Relaxed point defects in Sr3Zr2O7 (Cmc21)

Each is one defect in a periodic cell, named by the atoms that it adds and removes. Nearby atoms may have rearranged, and its site needn't be the most stable one. Unless it was free, the lattice is the bulk crystal's, which may come from another functional.

One O vacancy (O55Sr24Zr16, charge +2), loosely relaxed in r2SCAN:
95
Lattice="0 11.653 0 0 0 11.6532 10.4621 2.9132 5.8266" pbc="T T T"
O 0 7.634 0.119
O 1.681 11.505 1.236
O 1.791 5.647 1.265
O 2.124 2.639 1.631
O 2.343 8.558 1.653
O 4.105 4.657 2.697
O 4.115 10.619 2.74
Sr 0.005 7.267 2.806
Zr 2.052 4.344 2.896
Zr 2.075 10.204 2.908
O 0.002 9.811 3.015
Sr 3.952 1.446 3.128
Sr 3.928 7.184 3.062
O 1.819 5.986 4.19
O 1.807 11.834 4.196
O 2.371 3.086 4.54
O 2.335 8.934 4.544
O 8.311 6.006 4.642
O 8.184 11.875 4.583
O 6.265 3.973 5.697
O 4.136 6.918 5.739
O 6.325 9.906 5.692
Sr 0.001 10.192 5.696
Zr 2.066 1.47 5.832
Zr 8.17 4.311 5.817
Zr 2.088 7.303 5.83
Zr 8.388 10.225 5.838
O 4.117 12.741 5.799
Sr 6.523 7.414 5.905
O 0.005 7.646 5.884
Sr 3.882 4.435 5.992
Sr 3.92 10.241 5.995
Sr 6.492 13.061 5.985
O 8.791 2.773 7.064
O 1.82 5.651 7.124
O 8.66 8.557 7.088
O 1.746 11.496 7.116
O 2.293 2.73 7.48
O 8.337 5.559 7.452
O 2.313 8.573 7.477
O 8.12 11.469 7.478
Sr 0.001 1.451 8.501
O 6.358 1.874 8.545
O 6.341 7.566 8.545
Sr 0 7.267 8.566
O 4.113 10.579 8.646
Zr 8.396 7.263 8.722
Zr 8.4 13.113 8.733
Sr 3.989 1.409 8.756
Zr 2.04 4.353 8.766
Sr 10.454 4.356 8.752
O 4.106 4.651 8.772
O 0.005 9.786 8.813
Zr 2.062 10.207 8.76
Sr 6.523 4.344 8.948
O 10.459 6.907 8.89
Sr 3.938 7.2 8.857
Sr 6.518 10.103 8.889
O 8.635 3.088 10.032
O 1.76 6.016 10.027
O 8.662 8.907 10.003
O 1.667 11.891 10.042
O 8.09 6 10.365
O 2.293 8.969 10.413
O 8.124 11.845 10.369
O 2.121 3.083 10.473
O 4.135 6.977 11.525
Sr 10.461 7.35 11.506
O 6.348 9.806 11.546
Sr 0.006 10.166 11.497
O 4.193 12.719 11.512
Zr 2.286 1.392 11.648
O 6.321 4.033 11.643
O 10.457 4.788 11.648
Zr 8.387 4.393 11.658
Sr 3.906 4.493 11.722
Zr 2.077 7.318 11.663
Zr 8.383 10.205 11.654
Sr 6.536 7.33 11.82
Sr 3.998 10.14 11.825
Sr 6.581 13.178 11.823
O 8.698 2.759 12.945
O 8.66 8.562 12.944
O 8.167 5.646 13.305
O 8.15 11.487 13.297
O 6.359 1.816 14.495
Sr 6.481 4.289 14.552
O 10.456 6.911 14.636
Zr 8.402 7.274 14.587
O 6.342 7.585 14.567
Zr 8.418 13.115 14.589
Sr 6.512 10.141 14.706
O 8.696 8.933 15.849
O 8.801 3.151 15.869
Sr 10.454 7.489 17.296

One O vacancy (O55Sr24Zr16, charge +1, atomic moments summing to 0.3 μB), loosely relaxed in r2SCAN:
95
Lattice="0 11.653 0 0 0 11.6532 10.4621 2.9132 5.8266" pbc="T T T"
O 0 7.677 0.118
O 1.735 11.467 1.241
O 1.773 5.63 1.255
O 2.221 2.661 1.66
O 2.339 8.541 1.665
O 4.115 4.69 2.738
Sr 0.003 7.268 2.782
O 4.123 10.587 2.774
Zr 2.061 4.356 2.908
Zr 2.077 10.196 2.916
O 0.001 9.807 3.016
Sr 3.946 1.421 3.114
Sr 3.938 7.198 3.07
O 1.793 6.008 4.175
O 1.788 11.847 4.18
O 2.359 3.108 4.563
O 8.218 6.031 4.611
O 2.334 8.942 4.563
O 8.159 11.867 4.578
O 6.334 3.995 5.703
Sr -0.001 4.418 5.673
O 4.133 6.918 5.724
O 6.334 9.874 5.706
Sr -0.001 10.203 5.683
Zr 2.068 1.469 5.833
Zr 8.297 4.348 5.824
Zr 2.084 7.297 5.829
Zr 8.395 10.215 5.836
O 4.125 12.749 5.766
Sr 6.52 7.389 5.939
O 0.003 7.662 5.897
Sr 3.932 4.432 5.994
Sr 3.934 10.255 5.989
Sr 6.512 13.111 5.993
O 8.73 2.733 7.069
O 1.801 5.634 7.095
O 8.684 8.544 7.081
O 1.758 11.472 7.094
O 2.313 2.721 7.486
O 8.234 5.58 7.482
O 2.319 8.548 7.482
O 8.124 11.454 7.489
O 6.344 1.845 8.592
Sr 0 7.264 8.567
O 6.338 7.605 8.574
O 4.121 10.561 8.626
Sr 10.459 4.355 8.657
O 4.118 4.698 8.705
Zr 8.392 7.272 8.735
Zr 8.392 13.106 8.742
Sr 3.962 1.395 8.821
Zr 2.057 4.36 8.755
O 0.001 9.79 8.817
Zr 2.068 10.197 8.751
Sr 6.521 4.327 8.939
O 10.459 6.89 8.872
Sr 3.94 7.215 8.885
Sr 6.517 10.115 8.896
O 8.663 3.105 10.011
O 1.755 6.023 10.012
O 8.676 8.925 9.996
O 1.728 11.869 10.005
O 2.227 3.113 10.44
O 8.101 6.018 10.385
O 2.31 8.957 10.407
O 8.126 11.857 10.391
O 4.127 6.954 11.537
O 6.338 9.821 11.541
Sr 0.003 10.209 11.489
O 4.126 12.741 11.516
O 6.326 4.024 11.61
Zr 2.161 1.429 11.655
Zr 8.389 4.386 11.66
O 10.459 4.787 11.697
Zr 2.068 7.306 11.661
Zr 8.382 10.205 11.654
Sr 3.923 4.473 11.761
Sr 6.524 7.339 11.819
Sr 3.966 10.196 11.823
Sr 6.532 13.176 11.817
O 8.691 2.732 12.921
O 8.674 8.551 12.922
O 8.151 5.635 13.313
O 8.142 11.464 13.304
Sr 10.461 4.359 14.375
O 6.343 1.809 14.463
O 6.338 7.624 14.508
Sr 6.502 4.291 14.627
O 10.459 6.9 14.644
Zr 8.393 7.278 14.579
Zr 8.401 13.106 14.578
Sr 6.517 10.144 14.723
O 8.732 3.129 15.832
O 8.704 8.937 15.837
Sr 10.458 7.371 17.302

One Sr vacancy (O56Sr23Zr16, charge -1, atomic moments summing to 0.9 μB), loosely relaxed in r2SCAN:
95
Lattice="0 11.653 0 0 0 11.6532 10.4621 2.9132 5.8266" pbc="T T T"
O 0.025 1.803 0.076
O 1.814 11.448 1.242
O 1.744 5.654 1.264
O 2.247 2.823 1.552
O 2.142 8.519 1.674
Sr 0.056 1.441 2.74
Sr 0.022 7.278 2.743
O 4.131 10.094 2.713
O 4.115 4.863 2.769
Zr 2.136 4.344 2.928
Zr 2.107 10.247 2.917
O 0.011 3.975 3.019
Sr 3.931 7.359 3.054
O 1.768 6.056 4.156
O 1.741 11.801 4.233
O 8.167 6.052 4.601
O 2.27 8.979 4.604
O 8.096 11.869 4.58
O 2.275 3.215 4.662
Sr 0.033 10.237 5.625
O 6.343 4.041 5.68
Sr 0.04 4.369 5.662
O 4.125 6.968 5.721
O 6.32 9.832 5.712
Zr 2.148 1.475 5.771
Zr 8.419 4.37 5.819
Zr 2.059 7.302 5.817
Zr 8.377 10.201 5.83
O 0.007 1.831 5.905
O 10.433 10.6 5.858
Sr 6.473 13.204 5.943
Sr 3.953 4.476 5.997
Sr 6.528 7.338 5.989
Sr 3.932 10.236 6.025
O 4.116 12.735 6.11
O 8.678 2.694 7.048
O 1.773 5.642 7.08
O 8.689 8.525 7.063
O 1.741 11.462 7.106
O 2.231 2.718 7.492
O 8.178 5.601 7.498
O 2.301 8.531 7.498
O 8.145 11.424 7.503
Sr 0.045 1.457 8.545
O 6.346 1.847 8.582
O 4.137 4.751 8.593
Sr 0.006 7.226 8.578
O 6.347 7.625 8.618
O 4.127 10.48 8.632
Zr 2.083 4.354 8.741
Zr 8.416 7.273 8.75
Zr 2.06 10.205 8.745
Zr 8.381 13.106 8.738
Sr 3.945 1.37 8.767
O 10.457 12.742 8.81
O 0.007 3.999 8.868
Sr 6.527 4.318 8.907
Sr 3.935 7.253 8.898
O 0.01 9.743 8.872
Sr 6.527 10.123 8.908
O 8.69 3.14 9.963
O 1.794 6.031 9.995
O 8.689 8.955 9.976
O 1.748 11.852 9.99
O 2.359 3.123 10.386
O 8.135 6.045 10.417
O 2.314 8.955 10.415
O 8.109 11.88 10.414
O 4.146 12.688 11.356
Sr 0.047 4.333 11.541
O 6.345 9.821 11.528
Sr 0.03 10.227 11.52
O 6.338 4.014 11.559
O 4.116 6.98 11.58
Zr 2.17 1.459 11.668
Zr 8.411 4.375 11.656
Zr 2.044 7.288 11.662
Zr 8.392 10.208 11.658
O 10.449 10.608 11.749
Sr 3.934 4.458 11.827
Sr 6.529 7.339 11.841
Sr 3.959 10.23 11.793
Sr 6.457 13.167 11.863
O 8.72 2.69 12.89
O 8.695 8.524 12.892
O 8.154 5.595 13.333
O 8.134 11.42 13.334
O 6.435 1.871 14.41
O 6.357 7.619 14.46
Zr 8.402 7.269 14.581
Zr 8.429 13.086 14.574
Sr 6.457 4.311 14.723
Sr 6.501 10.128 14.734
O 8.715 3.119 15.8
O 8.657 8.961 15.8

One Zr vacancy (O56Sr24Zr15, charge -4), loosely relaxed in r2SCAN:
95
Lattice="0 11.653 0 0 0 11.6532 10.4621 2.9132 5.8266" pbc="T T T"
O 0 7.747 0.053
O 1.761 5.628 1.257
O 1.76 11.31 1.338
O 2.261 8.433 1.735
O 2.267 2.814 1.773
Sr 0.285 1.422 2.372
Sr 3.927 1.302 2.658
O 4.119 10.441 2.825
O 4.124 4.759 2.923
Zr 2.04 10.162 2.919
Zr 2.061 4.363 2.959
Sr 3.949 7.244 3.076
O 1.708 6.118 4.137
O 1.725 11.878 4.144
O 7.954 6.02 4.529
O 8.074 11.855 4.556
O 2.188 3.237 4.711
O 2.296 8.991 4.675
O 4.109 12.74 5.539
O 6.263 3.887 5.628
Sr 0.017 10.229 5.65
O 4.129 6.927 5.651
O 6.338 9.856 5.712
Zr 2.113 1.466 5.82
Zr 8.319 4.386 5.827
O 10.252 4.754 5.795
Zr 2.057 7.288 5.835
Zr 8.432 10.215 5.813
Sr 3.957 4.436 5.949
O 0.019 1.883 6.041
Sr 6.502 7.394 6.01
Sr 3.947 10.292 5.955
Sr 6.445 13.126 6.005
O 1.716 5.592 7.005
O 8.711 8.531 7.045
O 1.808 11.379 6.992
O 8.648 2.702 7.075
O 7.946 5.642 7.464
O 2.347 8.437 7.534
O 8.105 11.444 7.476
O 2.4 2.641 7.556
O 4.166 4.848 8.487
Sr 10.459 10.164 8.526
Sr 0.015 7.245 8.559
O 6.336 7.721 8.636
O 4.147 10.564 8.601
O 6.316 1.805 8.71
Zr 2.139 4.38 8.73
Zr 8.387 7.267 8.724
Zr 2.099 10.191 8.72
Zr 8.391 13.113 8.731
Sr 0.11 1.469 8.796
O 10.422 6.873 8.796
Sr 6.503 10.189 8.931
O 10.424 12.648 8.906
Sr 6.495 4.285 8.976
Sr 3.965 7.268 8.968
Sr 3.774 1.438 9.418
O 1.772 6.104 9.929
O 1.786 11.722 9.928
O 8.669 3.074 10.043
O 8.709 8.928 9.974
O 2.392 3.311 10.358
O 8.135 6.049 10.405
O 2.418 8.936 10.419
O 8.128 11.791 10.352
Sr 0.125 10.446 11.42
Sr 0.252 4.175 11.52
Sr 10.454 7.289 11.468
O 6.323 9.79 11.533
O 6.367 4.075 11.574
O 4.117 6.811 11.573
Zr 8.372 10.177 11.649
Zr 8.465 4.401 11.678
Zr 2.098 7.279 11.656
Sr 6.482 7.308 11.845
Sr 3.839 10.518 11.788
O 10.441 10.617 11.782
O 4.449 12.825 11.775
Sr 6.693 13.233 11.772
Sr 3.913 4.171 11.966
O 8.727 2.73 12.922
O 8.692 8.518 12.891
O 8.109 5.649 13.313
O 8.126 11.441 13.289
O 6.356 1.816 14.409
O 6.326 7.69 14.4
Zr 8.389 7.275 14.593
O 10.46 12.655 14.637
Zr 8.397 13.099 14.576
Sr 6.513 4.277 14.713
O 10.453 6.904 14.7
Sr 6.511 10.15 14.705
O 8.662 3.103 15.792
O 8.637 8.988 15.769

One Zr vacancy (O56Sr24Zr15, charge -3, atomic moments summing to 0.8 μB), loosely relaxed in r2SCAN:
95
Lattice="0 11.653 0 0 0 11.6532 10.4621 2.9132 5.8266" pbc="T T T"
O 0.002 7.76 0.061
O 1.77 5.624 1.253
O 1.809 11.323 1.331
O 2.289 8.458 1.712
O 2.344 2.797 1.758
Sr 0.286 1.418 2.361
Sr 0.002 7.254 2.709
O 4.124 10.466 2.846
Sr 3.914 1.322 2.886
O 4.123 4.761 2.92
Zr 2.045 10.167 2.924
Zr 2.066 4.354 2.95
Sr 3.954 7.24 3.08
O 1.712 6.096 4.137
O 1.733 11.882 4.147
O 7.969 6.021 4.527
O 8.071 11.853 4.555
O 2.206 3.206 4.688
O 2.295 8.98 4.662
O 6.255 3.875 5.629
O 4.097 12.742 5.562
O 4.125 6.937 5.653
O 6.348 9.844 5.724
Sr 0.022 10.227 5.651
Zr 2.084 1.462 5.832
Zr 8.306 4.384 5.821
O 10.248 4.729 5.789
Zr 2.059 7.283 5.831
Zr 8.437 10.215 5.818
Sr 3.955 4.448 5.943
Sr 6.5 7.375 6.011
Sr 3.954 10.273 5.961
Sr 6.452 13.112 6.017
O 0.007 1.871 6.051
O 1.723 5.592 7.009
O 1.813 11.381 7.002
O 8.63 2.701 7.078
O 8.72 8.533 7.052
O 2.392 2.644 7.544
O 7.971 5.639 7.464
O 2.346 8.437 7.525
O 8.112 11.446 7.485
O 4.16 4.838 8.486
Sr 0.017 7.244 8.565
O 6.347 7.719 8.64
O 4.146 10.564 8.604
O 6.303 1.801 8.739
Zr 2.134 4.379 8.734
Zr 8.394 7.261 8.72
Zr 2.096 10.182 8.718
Zr 8.394 13.113 8.735
Sr 0.11 1.475 8.823
O 10.435 6.853 8.785
Sr 6.505 10.189 8.912
O 10.429 12.667 8.888
Sr 6.492 4.299 8.957
Sr 3.974 7.259 8.951
Sr 3.784 1.432 9.228
O 1.779 6.087 9.941
O 1.827 11.723 9.928
O 8.667 3.086 10.033
O 8.694 8.931 9.981
O 2.439 3.269 10.337
O 8.131 6.048 10.406
O 2.403 8.928 10.412
O 8.134 11.822 10.378
Sr 0.126 10.464 11.429
Sr 0.241 4.161 11.519
Sr 10.461 7.29 11.473
O 6.297 9.853 11.537
O 6.355 4.036 11.57
O 4.115 6.847 11.573
Zr 8.457 4.408 11.674
Zr 2.077 7.277 11.654
Zr 8.381 10.191 11.652
O 4.339 1.237 11.797
Sr 6.487 7.329 11.839
Sr 3.81 10.399 11.809
O 10.439 10.614 11.776
Sr 6.695 13.24 11.793
Sr 3.914 4.27 11.936
O 8.679 2.695 12.888
O 8.679 8.529 12.888
O 8.105 5.648 13.308
O 8.125 11.447 13.289
O 6.337 1.8 14.373
O 6.331 7.697 14.406
Zr 8.389 7.272 14.587
O 10.457 12.672 14.634
Zr 8.396 13.091 14.584
Sr 6.508 4.283 14.703
O 10.457 6.904 14.701
Sr 6.513 10.158 14.713
O 8.646 3.103 15.78
O 8.641 8.979 15.778

One interstitial O atom (O57Sr24Zr16, charge -2), loosely relaxed in r2SCAN:
97
Lattice="0 11.653 0 0 0 11.6532 10.4621 2.9132 5.8266" pbc="T T T"
O 0.005 7.811 0.1
O 1.716 5.606 1.221
O 1.791 11.413 1.216
O 2.227 2.68 1.681
O 2.309 8.517 1.707
O 4.132 4.733 2.719
Sr 0.025 7.319 2.766
O 4.117 10.573 2.816
Zr 2.091 4.376 2.913
Zr 2.067 10.226 2.915
Sr 3.995 7.223 2.982
Sr 3.977 1.445 3.101
O 0.064 4.02 3.186
O 1.835 6.069 4.134
O 1.751 11.905 4.14
O 2.421 3.126 4.572
O 8.038 6.043 4.558
O 2.216 9.023 4.604
O 8.156 11.884 4.573
O 6.244 3.386 5.003
O 4.16 7.094 5.54
Sr 0.079 4.424 5.704
Sr 0.025 10.209 5.655
O 4.093 12.653 5.708
Zr 2.093 1.482 5.836
Zr 7.925 4.358 5.811
Sr 4.194 4.472 5.845
O 10.414 4.555 5.808
Zr 2.131 7.301 5.806
O 6.354 10.004 5.767
Zr 8.44 10.228 5.834
O 0.058 7.65 5.929
O 0.032 1.909 5.973
Sr 3.933 10.21 5.994
Sr 6.513 7.417 6.064
Sr 6.456 12.936 6.051
O 6.248 5.147 6.785
O 8.441 2.754 7.081
O 1.932 5.636 7.081
O 8.734 8.614 7.119
O 1.79 11.443 7.065
O 8.592 5.743 7.448
O 2.395 2.742 7.5
O 2.402 8.519 7.491
O 8.154 11.474 7.519
Sr 10.431 4.386 8.486
O 4.159 10.564 8.617
O 6.392 7.673 8.741
Zr 2.088 10.177 8.74
O 6.315 1.771 8.828
Zr 2.082 4.381 8.766
Zr 8.461 7.283 8.755
O 0.037 9.777 8.818
O 10.444 12.796 8.773
Zr 8.377 13.137 8.754
Sr 3.925 1.391 8.935
Sr 6.551 10.15 8.907
Sr 6.529 4.393 8.987
Sr 3.97 7.203 8.957
O 4.094 4.687 9.079
O 8.71 3.157 9.991
O 1.767 6.099 9.975
O 8.752 8.98 9.999
O 1.82 11.838 9.963
O 2.157 3.123 10.434
O 8.141 6.035 10.407
O 2.399 8.943 10.393
O 8.246 11.889 10.432
O 6.364 9.909 11.528
O 4.095 12.788 11.501
O 4.118 6.958 11.602
Zr 2.001 1.455 11.653
O 6.367 4.037 11.698
Sr 3.914 4.443 11.698
Zr 8.452 4.397 11.663
Zr 2.033 7.31 11.662
Zr 8.441 10.207 11.666
Sr 6.504 13.171 11.697
Sr 6.533 7.387 11.766
Sr 3.942 10.291 11.816
O 8.718 2.706 12.874
O 8.724 8.512 12.874
O 8.189 5.636 13.322
O 8.297 11.354 13.365
O 6.36 13.243 14.192
O 6.347 7.75 14.33
Sr 6.505 4.15 14.417
Sr 10.461 10.182 14.4
Sr 10.441 4.391 14.519
Zr 8.405 13.111 14.55
Zr 8.353 7.29 14.566
O 10.45 6.947 14.672
Sr 6.528 10.228 14.717
O 8.72 3.102 15.742
O 8.653 8.96 15.832
Sr 10.347 13.32 17.295
Sr 10.34 7.094 17.377

One interstitial O atom (O57Sr24Zr16, charge -1, atomic moments summing to 0.9 μB), loosely relaxed in r2SCAN:
97
Lattice="0 11.653 0 0 0 11.6532 10.4621 2.9132 5.8266" pbc="T T T"
O 1.719 5.617 1.226
O 1.775 11.428 1.229
O 2.225 2.683 1.68
O 2.309 8.523 1.7
O 4.125 4.749 2.695
Sr 0.018 7.292 2.769
O 4.121 10.569 2.8
Zr 2.092 4.38 2.906
Zr 2.069 10.218 2.918
Sr 3.975 7.231 3.021
Sr 3.961 1.43 3.078
O 0.051 4.026 3.16
O 1.833 6.058 4.15
O 1.76 11.894 4.148
O 2.423 3.125 4.563
O 8.107 6.05 4.563
O 2.264 9.006 4.602
O 8.141 11.888 4.583
O 6.275 3.526 5.091
O 4.147 7.028 5.618
Sr 0.047 4.427 5.701
O 6.349 9.936 5.749
Sr 0.017 10.212 5.667
O 4.112 12.672 5.71
Zr 2.099 1.479 5.83
Zr 8.178 4.359 5.8
O 10.407 4.617 5.825
Zr 2.107 7.311 5.816
Zr 8.424 10.219 5.837
O 0.035 1.908 5.947
Sr 4.028 4.481 5.929
O 0.034 7.658 5.917
O 10.46 10.696 5.934
Sr 6.521 7.368 6.021
Sr 3.939 10.225 6.003
Sr 6.474 12.975 6.077
O 6.304 4.932 6.628
O 8.536 2.717 7.065
O 1.888 5.634 7.08
O 8.728 8.589 7.103
O 1.783 11.462 7.076
O 2.404 2.753 7.482
O 8.515 5.695 7.483
O 2.364 8.527 7.497
O 8.135 11.457 7.52
Sr 10.452 4.396 8.522
Sr -0.001 1.465 8.641
O 6.372 7.623 8.65
O 4.147 10.552 8.625
Zr 2.078 10.189 8.743
O 6.322 1.805 8.757
O 0 4.018 8.828
Zr 2.079 4.383 8.764
Zr 8.45 7.282 8.751
O 0.021 9.787 8.815
O 10.452 12.756 8.812
Zr 8.387 13.124 8.757
Sr 3.933 1.392 8.929
Sr 3.953 7.226 8.949
Sr 6.538 10.123 8.903
Sr 6.553 4.379 8.963
O 4.112 4.715 8.972
O 8.704 3.153 9.988
O 1.755 6.078 9.988
O 8.708 8.976 9.993
O 1.805 11.851 9.972
O 2.197 3.124 10.425
O 8.13 6.041 10.405
O 2.352 8.959 10.406
O 8.205 11.895 10.434
O 6.348 9.878 11.528
O 4.097 12.79 11.523
O 4.116 6.97 11.573
Zr 2.019 1.458 11.657
O 6.364 4.046 11.682
Zr 8.449 4.4 11.655
Sr 3.923 4.463 11.698
Zr 2.038 7.31 11.668
Zr 8.412 10.215 11.664
Sr 6.508 13.182 11.746
Sr 6.532 7.37 11.801
Sr 3.943 10.281 11.819
O 8.718 2.728 12.893
O 8.71 8.541 12.891
O 8.193 5.659 13.3
O 8.233 11.401 13.348
O 6.35 13.357 14.274
Sr 6.5 4.234 14.428
O 6.346 7.707 14.39
Sr 10.457 10.191 14.399
Zr 8.376 7.295 14.569
Zr 8.396 13.116 14.562
Sr 6.525 10.196 14.729
O 8.736 3.116 15.768
O 8.68 8.965 15.827
Sr 10.401 13.239 17.296
Sr 10.395 7.173 17.352

One interstitial Sr atom (O56Sr25Zr16, charge +2), loosely relaxed in r2SCAN:
97
Lattice="0 11.653 0 0 0 11.6532 10.4621 2.9132 5.8266" pbc="T T T"
O 0.013 7.7 0.133
O 1.785 5.604 1.191
O 1.785 11.469 1.282
O 2.334 2.713 1.571
O 2.273 8.499 1.705
Sr 0.046 1.418 2.769
Zr 1.971 4.328 2.778
O 4.127 10.558 2.772
O 4.078 4.569 2.913
Sr 3.969 7.158 2.927
Zr 2.092 10.168 2.924
Sr 3.935 1.383 2.976
O 0.025 9.772 3.023
O 1.824 5.929 4.153
O 1.747 11.772 4.23
O 2.027 2.983 4.403
O 2.394 8.918 4.574
O 8.279 11.961 4.63
Sr 3.772 4.213 5.432
Sr 6.632 7.741 5.398
O 4.26 6.902 5.524
O 4.105 1.233 5.573
O 6.273 4.042 5.648
Sr 0.032 4.43 5.6
O 6.342 10.118 5.603
Sr 0.023 10.148 5.687
Zr 2.046 1.444 5.832
Zr 8.383 4.384 5.818
Zr 2.171 7.274 5.797
Zr 8.439 10.291 5.819
O 0.086 7.541 5.853
Sr 3.948 10.344 5.927
Sr 6.511 13.152 5.95
O 10.434 4.748 5.951
O 0.023 1.926 6.084
O 2.072 5.559 6.998
O 8.555 8.525 7.001
O 8.651 2.717 7.099
O 1.822 11.456 7.086
Sr 5.464 5.771 7.213
O 2.499 2.767 7.414
O 7.895 5.545 7.516
O 2.343 8.476 7.494
O 8.19 11.413 7.534
Sr 0.041 7.262 8.545
O 10.373 6.897 8.606
O 6.247 7.629 8.6
Sr 10.461 10.177 8.633
O 4.139 10.498 8.636
Sr 0.028 1.494 8.669
Zr 2.187 4.383 8.703
Zr 8.321 7.26 8.666
Zr 2.075 10.192 8.728
Zr 8.453 13.065 8.742
O 6.366 13.363 8.735
O 0.092 4.073 8.763
O 0.044 9.77 8.814
Sr 3.956 1.356 8.901
Sr 6.538 10.155 8.881
O 4.254 4.788 9.007
Sr 3.875 7.465 9.19
Sr 6.658 4.061 9.262
O 1.829 6.067 9.975
O 8.637 8.884 9.965
O 1.757 11.825 9.99
O 8.758 3.061 10.076
O 2.287 3.063 10.324
O 8.171 5.982 10.376
O 2.332 8.97 10.436
O 8.228 11.83 10.414
Sr 0.018 10.25 11.491
O 4.13 12.742 11.526
Zr 2.08 1.447 11.632
O 6.371 9.869 11.605
Zr 8.428 10.185 11.632
O 6.391 3.976 11.71
Sr 3.95 4.433 11.7
Zr 8.49 4.382 11.732
O 4.14 6.992 11.697
Zr 2.039 7.31 11.69
Sr 6.572 7.346 11.818
Sr 3.963 10.259 11.847
Sr 6.553 13.11 11.818
O 8.732 8.511 12.862
O 8.765 2.729 12.953
O 8.133 5.64 13.337
O 8.283 11.431 13.299
O 6.377 13.336 14.423
Zr 8.493 7.292 14.506
O 6.397 7.683 14.524
Sr 6.528 4.221 14.608
Sr 6.529 10.244 14.611
Zr 8.451 13.101 14.567
O 8.667 3.14 15.815
O 8.656 8.964 15.816
O 8.272 6.072 16.228
Sr 10.459 7.3 17.28

One interstitial Zr atom (O56Sr24Zr17, charge +4), loosely relaxed in r2SCAN:
97
Lattice="0 11.653 0 0 0 11.6532 10.4621 2.9132 5.8266" pbc="T T T"
O 1.82 5.614 1.176
O 1.691 11.503 1.348
O 2.126 8.555 1.632
O 2.132 2.735 1.668
Sr 0.036 7.264 2.58
Zr 2.025 4.36 2.896
O 4.073 4.591 2.903
Sr 3.91 7.206 2.881
Sr 3.899 1.426 3.016
Zr 1.962 10.172 2.997
O 4.036 10.535 2.982
O 1.822 6.093 4.057
O 1.682 11.821 4.215
O 2.069 3.1 4.546
O 8.247 6.042 4.609
O 2.339 8.918 4.646
O 4.083 1.263 5.64
O 6.375 3.995 5.62
Sr 3.967 4.163 5.741
Zr 1.88 7.254 5.69
Zr 8.451 10.203 5.693
Zr 2.011 1.406 5.827
Sr 0.008 4.273 5.755
Zr 8.393 4.353 5.817
Sr 6.492 7.347 5.824
Sr 10.376 7.272 5.785
O 6.367 10.001 5.825
Sr 3.951 10.343 5.841
Sr 6.538 13.174 5.838
O 10.454 4.794 5.871
O 4.061 6.732 5.966
O 1.822 5.607 7.066
O 1.867 11.359 7.076
O 8.752 2.812 7.171
O 8.496 8.628 7.153
O 8.519 11.58 7.285
O 8.064 5.702 7.449
O 2.223 2.633 7.529
O 2.424 8.292 7.586
Zr 3.782 6.646 7.985
O 4.153 4.654 8.248
O 5.669 7.23 8.39
Sr 6.667 10.451 8.351
O 6.36 13.282 8.461
Sr 10.453 4.373 8.613
O 4.215 10.497 8.633
Zr 2.055 4.243 8.74
Zr 8.313 7.259 8.748
Zr 8.424 13.111 8.735
Sr 6.517 4.272 8.809
O 0.079 9.727 8.8
Zr 2.12 10.123 8.754
Sr 3.948 1.339 8.856
O 0.053 4.125 8.944
O 10.305 7.166 8.875
O 10.432 12.623 9.052
O 2.398 6.184 9.712
O 8.639 3.053 10.029
O 7.702 8.804 9.996
O 1.844 11.812 10.006
Sr 5.018 8.697 10.16
O 7.959 11.705 10.28
O 2.407 3.142 10.407
O 8.113 5.967 10.354
O 2.556 9.03 10.493
O 0.107 7.443 11.442
O 6.329 4.054 11.623
Zr 2.184 7.285 11.558
Zr 8.171 10.13 11.623
O 10.345 10.417 11.608
Sr 10.392 13.061 11.584
O 4.086 1.209 11.745
Zr 2.014 1.477 11.654
Zr 8.389 4.315 11.658
O 10.43 4.716 11.803
Sr 6.503 13.163 11.829
Sr 3.953 4.391 11.889
O 4.221 7.011 11.908
Sr 6.652 7.091 12.072
O 6.161 9.838 12.061
Sr 3.798 10.48 12.163
O 8.689 2.702 12.929
O 8.651 8.466 12.868
O 8.196 11.459 13.212
O 8.211 5.596 13.344
Sr 10.444 4.293 14.441
Sr 10.457 10.091 14.373
Zr 8.41 13.061 14.543
O 6.356 13.392 14.479
Zr 8.401 7.247 14.617
O 6.34 7.515 14.643
Sr 6.481 10.119 14.623
Sr 6.534 4.241 14.695
O 8.613 8.946 15.758
O 8.723 3.045 15.851
O 8.188 11.825 16.154
Sr 10.438 13.064 17.344
